Relaxed crystal structures

Zr (P63/mmc), relaxed in PBE:
{"group": "P6_3/mmc", "cell": {"a": 3.232, "c": 5.172}, "sites": [["Zr", "2c", "1/3", "2/3", 0.25]]}

Zr4Al3 (P6/mmm), relaxed in PBE:
{"group": "P6/mmm", "cell": {"a": 5.443, "c": 5.405}, "sites": [["Zr", "2e", 0, 0, 0.2601], ["Zr", "2d", "1/3", "2/3", 0.5], ["Al", "3f", 0.5, 0, 0]]}

ZrB (Pnma), relaxed in PBE:
{"group": "Pnma", "cell": {"a": 6.611, "b": 3.25, "c": 5.049}, "sites": [["Zr", "4c", 0.1772, 0.25, 0.128], ["B", "4c", 0.027, 0.25, 0.5871]]}

ZrB (R-3m), relaxed in PBE:
{"group": "R-3m", "cell": {"a": 3.192, "c": 18.917}, "sites": [["Zr", "6c", 0, 0, 0.0908], ["B", "6c", 0, 0, 0.3336]]}

ZrB (P-6m2), no spin, relaxed in PBE:
{"group": "P-6m2", "cell": {"a": 3.182, "c": 12.487}, "sites": [["Zr", "1a", 0, 0, 0], ["Zr", "2g", 0, 0, 0.2805], ["Zr", "1d", "1/3", "2/3", 0.5], ["B", "2h", "1/3", "2/3", 0.1424], ["B", "2i", "2/3", "1/3", 0.1426]]}

ZrB (Pmmm), relaxed in PBE:
{"group": "Pmmm", "cell": {"a": 3.524, "b": 3.197, "c": 9.576}, "sites": [["Zr", "1a", 0, 0, 0], ["Zr", "2r", 0, 0.5, 0.2857], ["Zr", "1d", 0.5, 0, 0.5], ["B", "2t", 0.5, 0.5, 0.0977], ["B", "2s", 0.5, 0, 0.1934]]}

ZrB (Pbam), relaxed in PBE:
{"group": "Pbam", "cell": {"a": 10.116, "b": 6.7, "c": 3.225}, "sites": [["Zr", "4g", 0.1879, 0.3967, 0], ["Zr", "4h", 0.9379, 0.235, 0.5], ["B", "4g", 0.0859, 0.0517, 0], ["B", "4h", 0.1714, 0.1025, 0.5]]}
